Relaxed structures: Li2MgGeTe4

One point defect at a time was put into Li2MgGeTe4: Li vacancy (site 2 of 2); Ge vacancy; Cu interstitial. The perfect cell has 32 atoms. Its lattice was held, and the atoms relaxed.

Li2MgGeTe4 (I-4), relaxed in r2SCAN:
{"group": "I-4", "cell": {"a": 6.463, "c": 12.067}, "sites": [["Ge", "2c", 0, 0.5, 0.25], ["Li", "2a", 0, 0, 0], ["Li", "2d", 0, 0.5, 0.75], ["Mg", "2b", 0, 0, 0.5], ["Te", "8g", 0.23, 0.2624, 0.1273]]}

A neutral Li vacancy (site 2 of 2) in Li2MgGeTe4 (I-4), 32-atom cell, relaxed in r2SCAN:
{"group": "I-4", "cell": {"a": 9.141, "c": 24.134}, "sites": [["Ge", "4e", 0, 0, 0.2521], ["Ge", "4f", 0, 0.5, 0.0017], ["Li", "2a", 0, 0, 0], ["Li", "2b", 0, 0, 0.5], ["Li", "2c", 0, 0.5, 0.25], ["Li", "8g", 0.2446, 0.7468, 0.8736], ["Mg", "8g", 0.2445, 0.252, 0.8732], ["Te", "8g", 0.0028, 0.2674, 0.5605], ["Te", "8g", 0.0034, 0.2641, 0.063], ["Te", "8g", 0.0038, 0.7611, 0.8051], ["Te", "8g", 0.0039, 0.7656, 0.3131]]}

A neutral Li vacancy (site 2 of 2) in Li2MgGeTe4 (I-4), 32-atom cell, relaxed in PBEsol:
{"group": "I-4", "cell": {"a": 9.063, "c": 23.913}, "sites": [["Ge", "4e", 0, 0, 0.2529], ["Ge", "4f", 0, 0.5, 0.0023], ["Li", "2a", 0, 0, 0], ["Li", "2b", 0, 0, 0.5], ["Li", "2c", 0, 0.5, 0.25], ["Li", "8g", 0.2409, 0.7461, 0.8732], ["Mg", "8g", 0.2421, 0.2527, 0.8726], ["Te", "8g", 0.0046, 0.2658, 0.5604], ["Te", "8g", 0.0051, 0.7553, 0.8026], ["Te", "8g", 0.0051, 0.2615, 0.0638], ["Te", "8g", 0.0062, 0.7634, 0.3142]]}

A neutral Ge vacancy in Li2MgGeTe4 (I-4), 32-atom cell, relaxed in r2SCAN:
31
Lattice="6.4634 -6.4634 0 -6.4634 -6.4634 0 0 -6.4634 -12.0669" pbc="T T T"
Mg 2.744 -16.288 -11.721
Mg -2.77 -16.018 -11.721
Te 1.608 -11.034 -10.588
Te -1.634 -8.345 -10.588
Te -1.127 -14.135 -10.239
Te -5.362 -11.708 -10.239
Li 3.219 -12.921 -9.198
Ge -0.013 -9.69 -9.05
Li -3.245 -12.921 -8.891
Te 0.902 -14.444 -8.296
Te 5.535 -11.399 -8.296
Te -1.649 -11.014 -7.502
Te 1.623 -8.365 -7.502
Mg -0.087 -12.891 -6.181
Mg 0.061 -6.488 -6.181
Li 3.346 -9.777 -5.932
Li -3.372 -9.602 -5.932
Te 1.728 -11.472 -4.552
Te -1.754 -7.907 -4.552
Te 4.78 -7.965 -4.419
Te 1.658 -4.951 -4.419
Li -0.013 -9.69 -3.101
Ge -3.245 -6.458 -2.965
Ge 3.219 -6.458 -2.925
Li -0.013 -3.226 -2.788
Te -1.622 -11.459 -1.461
Te 1.595 -7.921 -1.461
Te -4.512 -8.097 -1.392
Te -1.978 -4.819 -1.392
Li 0.039 -6.141 -0.093
Li -0.065 -0.312 -0.093

A neutral Ge vacancy in Li2MgGeTe4 (I-4), 32-atom cell, relaxed in PBEsol:
31
Lattice="6.4082 -6.4082 0 -6.4082 -6.4082 0 0 -6.4082 -11.9563" pbc="T T T"
Mg 2.641 -16.131 -11.556
Mg -2.667 -15.899 -11.556
Te 1.605 -10.952 -10.503
Te -1.631 -8.261 -10.503
Te -1.074 -13.965 -10.151
Te -5.36 -11.657 -10.151
Li 3.191 -12.811 -9.103
Ge -0.013 -9.607 -8.963
Li -3.217 -12.811 -8.798
Te 0.935 -14.341 -8.224
Te 5.448 -11.281 -8.224
Te -1.655 -10.916 -7.412
Te 1.629 -8.297 -7.412
Mg -0.052 -12.77 -6.112
Mg 0.026 -6.444 -6.112
Li 3.433 -9.738 -5.963
Li -3.459 -9.476 -5.963
Te 1.751 -11.323 -4.524
Te -1.777 -7.891 -4.524
Te 4.762 -7.917 -4.381
Te 1.621 -4.888 -4.381
Li -0.013 -9.607 -3.093
Ge -3.217 -6.403 -2.923
Ge 3.191 -6.403 -2.906
Li -0.013 -3.199 -2.717
Te -1.57 -11.371 -1.447
Te 1.545 -7.843 -1.447
Te -4.442 -8.066 -1.333
Te -1.992 -4.74 -1.333
Li 0.045 -6.039 -0.135
Li -0.071 -0.359 -0.135

A neutral Cu interstitial in Li2MgGeTe4 (I-4), 32-atom cell, relaxed in r2SCAN:
33
Lattice="6.4634 -6.4634 0 -6.4634 -6.4634 0 0 -6.4634 -12.0669" pbc="T T T"
Te -1.604 -14.582 -10.632
Te 1.514 -11.373 -10.632
Te -5.057 -11.265 -10.548
Te -1.497 -8.226 -10.548
Ge -0.058 -16.048 -9.096
Li 3.177 -13.011 -9.126
Li -3.267 -12.944 -9.126
Ge -0.032 -9.907 -9.096
Cu -0.045 -6.514 -9.015
Te 4.904 -11.295 -7.678
Te 1.469 -8.196 -7.678
Te 1.552 -14.636 -7.576
Te -1.642 -11.318 -7.576
Li -3.277 -9.746 -6.077
Li 3.187 -9.746 -6.079
Mg -0.045 -12.977 -6.033
Mg -0.045 -6.514 -5.99
Te 1.678 -11.397 -4.532
Te -1.794 -8.061 -4.517
Te 4.695 -8.095 -4.532
Te 1.704 -4.967 -4.517
Ge -3.282 -6.485 -3.06
Ge 3.191 -6.543 -3.06
Li -0.065 -9.754 -3.047
Li -0.026 -3.274 -3.047
Te -1.735 -11.499 -1.588
Te -4.818 -7.993 -1.588
Te 1.631 -8.032 -1.585
Te -1.721 -4.996 -1.585
Mg 3.187 -9.746 -0.078
Li -0.045 -6.514 -0.083
Li 6.418 -6.514 -0.077
Mg 3.187 -3.282 -0.069

A neutral Cu interstitial in Li2MgGeTe4 (I-4), 32-atom cell, relaxed in PBEsol:
33
Lattice="6.4082 -6.4082 0 -6.4082 -6.4082 0 0 -6.4082 -11.9563" pbc="T T T"
Te -1.605 -14.42 -10.536
Te 1.516 -11.313 -10.536
Te -5.029 -11.168 -10.448
Te -1.469 -8.157 -10.448
Ge -0.061 -15.884 -9.01
Li 3.187 -12.903 -9.045
Li -3.277 -12.83 -9.045
Ge -0.029 -9.85 -9.01
Cu -0.045 -6.458 -8.935
Te 4.856 -11.188 -7.612
Te 1.463 -8.137 -7.612
Te 1.567 -14.495 -7.505
Te -1.656 -11.239 -7.505
Mg -0.045 -12.867 -5.962
Li -3.249 -9.662 -6.034
Li 3.159 -9.662 -6.043
Mg -0.045 -6.458 -5.93
Te 1.659 -11.26 -4.494
Te 4.66 -8.065 -4.494
Te -1.787 -8.017 -4.484
Te 1.698 -4.9 -4.484
Li -0.077 -9.67 -3.019
Ge 3.168 -6.494 -3.032
Ge -3.257 -6.423 -3.032
Li -0.012 -3.247 -3.019
Te -1.692 -11.406 -1.562
Te 1.583 -7.968 -1.569
Te -4.806 -7.919 -1.562
Te -1.673 -4.949 -1.569
Mg 3.159 -9.662 -0.088
Li -0.045 -6.458 -0.082
Mg 3.159 -3.254 -0.073
Li 6.364 -6.458 -0.048
